Relaxed structures from a DFT study of one Fe atom on free-standing graphene with a four-atom hole (one C and its three neighbours)

They can include metastable forms and reference structures, such as a clean host or a free molecule. Learned potentials proposed many of the starting structures, and made any amorphous part.

A slab (C68Fe, net moment 1 μB), relaxed in r2SCAN+rVV10:
69
Lattice="14.7285 0 0 -7.3642 12.7552 0 0 0 14" pbc="T T F"
C 2.085 1.222 6.231
C 12.616 1.223 6.232
C 4.795 1.396 6.238
C 7.353 1.42 6.239
C 9.909 1.397 6.239
C 3.486 2.025 6.233
C 11.218 2.027 6.234
C -0.888 2.088 6.234
C 0.863 2.085 6.233
C 6.079 2.116 6.232
C 8.625 2.117 6.232
C -1.174 3.5 6.242
C 1.152 3.501 6.242
C 3.594 3.47 6.231
C 6.104 3.538 6.222
C 8.6 3.538 6.223
C 11.111 3.472 6.233
C -2.418 4.209 6.242
C 2.394 4.207 6.24
C 4.859 4.225 6.227
C 9.845 4.227 6.228
C -0.011 4.286 6.248
C 7.352 4.259 6.217
C 4.892 5.673 6.23
C 7.353 5.698 6.211
C 9.813 5.674 6.233
C 3.666 6.382 6.247
C 6.131 6.43 6.218
C 8.574 6.431 6.219
C 6.148 7.898 6.223
C 8.556 7.896 6.224
C 7.353 8.697 6.202
C 7.353 10.304 6.174
C -5.119 12.478 6.224
C 5.09 12.488 6.225
C 7.353 0.003 6.256
C -2.456 5.651 6.253
C -0.011 5.679 6.259
C 2.432 5.652 6.25
C -1.241 6.38 6.265
C 1.219 6.38 6.263
C 11.039 6.382 6.25
C -3.702 7.818 6.27
C -1.238 7.793 6.278
C 1.217 7.793 6.275
C 3.68 7.817 6.266
C -2.463 8.503 6.284
C -0.011 8.505 6.28
C 2.441 8.503 6.279
C -4.931 8.576 6.273
C 4.907 8.575 6.269
C -2.447 9.914 6.285
C -0.01 9.925 6.278
C 2.426 9.917 6.282
C -4.903 10.002 6.314
C 4.88 9.999 6.31
C -3.656 10.616 6.288
C -1.234 10.635 6.276
C 1.211 10.636 6.275
C 3.634 10.617 6.286
C -5.976 11.009 6.313
C 5.958 11 6.312
C -3.754 12.018 6.258
C 3.732 12.02 6.258
C -1.259 12.053 6.265
C 1.236 12.053 6.265
C -2.524 12.744 6.256
C 2.5 12.745 6.256
Fe 7.342 11.301 7.826

A slab (C68Fe), relaxed in r2SCAN+rVV10:
69
Lattice="14.7285 0 0 -7.3642 12.7552 0 0 0 14" pbc="T T F"
C 2.4 0.032 0.022
C 4.869 0.022 0.022
C 7.366 0.009 0.02
C 12.608 1.224 0.02
C 2.286 1.431 0.021
C 4.851 1.436 0.021
C 7.379 1.424 0.02
C 9.923 1.387 0.02
C 11.218 2.026 0.02
C -0.924 2.1 0.02
C 3.59 2.142 0.02
C 6.12 2.13 0.02
C 8.646 2.109 0.02
C 0.983 2.165 0.019
C -1.162 3.511 0.019
C 6.13 3.547 0.019
C 8.622 3.525 0.02
C 11.124 3.467 0.02
C 1.172 3.559 0.017
C 3.645 3.553 0.018
C -2.409 4.212 0.019
C 7.373 4.246 0.019
C 9.861 4.212 0.02
C -0.011 4.312 0.017
C 2.421 4.257 0.016
C 4.892 4.256 0.018
C -2.453 5.652 0.019
C -0.022 5.705 0.016
C 2.429 5.68 0.015
C 4.894 5.677 0.017
C 7.357 5.672 0.019
C 9.82 5.652 0.02
C -1.254 6.4 0.017
C 1.206 6.402 0.014
C 3.663 6.388 0.015
C 6.124 6.389 0.018
C 8.578 6.389 0.02
C 11.039 6.37 0.02
C -3.716 7.802 0.021
C -1.266 7.817 0.017
C 1.197 7.812 0.014
C 3.659 7.81 0.015
C 6.109 7.821 0.018
C 8.546 7.835 0.021
C -2.496 8.524 0.02
C -0.037 8.524 0.016
C 2.423 8.509 0.015
C 4.887 8.529 0.016
C 9.778 8.526 0.022
C 7.303 8.574 0.02
C -2.504 9.948 0.021
C -0.039 9.942 0.017
C 2.412 9.921 0.016
C -4.97 9.954 0.023
C 4.868 9.959 0.017
C 7.267 10.059 0.021
C 1.195 10.64 0.017
C 3.624 10.607 0.017
C -3.731 10.657 0.023
C -1.266 10.654 0.02
C 8.536 10.66 0.022
C 5.98 10.82 0.019
C 3.742 12.005 0.019
C -3.742 12.081 0.023
C -1.251 12.071 0.021
C 1.243 12.053 0.019
Fe -6.766 12.409 0.02
C 5.083 12.504 0.02
C 2.512 12.734 0.019

A slab (C68Fe), relaxed in r2SCAN+rVV10:
69
Lattice="14.7285 0 0 -7.3642 12.7552 0 0 0 14" pbc="T T F"
C 7.348 0.002 6.998
C 9.844 0.016 6.998
C 12.311 0.025 6.998
C 2.109 1.213 6.999
C 4.792 1.38 6.999
C 7.335 1.416 6.999
C 9.862 1.429 6.998
C 12.424 1.426 6.998
C 3.496 2.017 6.999
C 0.916 2.091 6.998
C 6.067 2.102 6.999
C 8.594 2.124 6.999
C 11.122 2.136 6.999
C -1.004 2.158 6.999
C 1.149 3.503 6.999
C 3.591 3.459 6.999
C 6.094 3.519 6.999
C 8.584 3.541 7
C 11.068 3.547 7
C -1.187 3.551 7
C 2.396 4.204 6.999
C 4.854 4.205 6.999
C 7.341 4.24 7
C -2.436 4.251 7
C -0.003 4.303 7
C 9.821 4.25 7
C 2.441 5.645 6.999
C 4.895 5.647 7
C -2.443 5.673 7.001
C 0.009 5.696 7
C 7.358 5.666 7.001
C 9.821 5.672 7.001
C -3.677 6.382 7.001
C -1.22 6.394 7.001
C 1.241 6.392 7
C 3.677 6.364 6.999
C 6.137 6.385 7
C 8.591 6.385 7.001
C -3.672 7.804 7.001
C -1.209 7.804 7
C 1.253 7.809 6.999
C 3.703 7.796 6.999
C 6.171 7.832 7.001
C 8.607 7.817 7.002
C -4.9 8.523 7.002
C -2.435 8.501 7.001
C 0.024 8.516 6.999
C 2.484 8.517 6.999
C 4.938 8.522 7
C 7.413 8.572 7.002
C -2.423 9.913 7
C 0.026 9.934 6.999
C 2.492 9.942 6.999
C -4.878 9.954 7.002
C 4.958 9.951 7
C 7.451 10.058 7.002
C -3.635 10.599 7
C -1.207 10.633 6.999
C 1.253 10.647 6.998
C 3.718 10.65 6.999
C 6.181 10.658 7.001
C -5.987 10.822 7.002
C -3.754 11.996 6.999
C -1.255 12.045 6.998
C 1.237 12.064 6.998
C 3.727 12.075 6.998
Fe 6.748 12.411 7.002
C -5.101 12.489 6.999
C -2.526 12.727 6.999
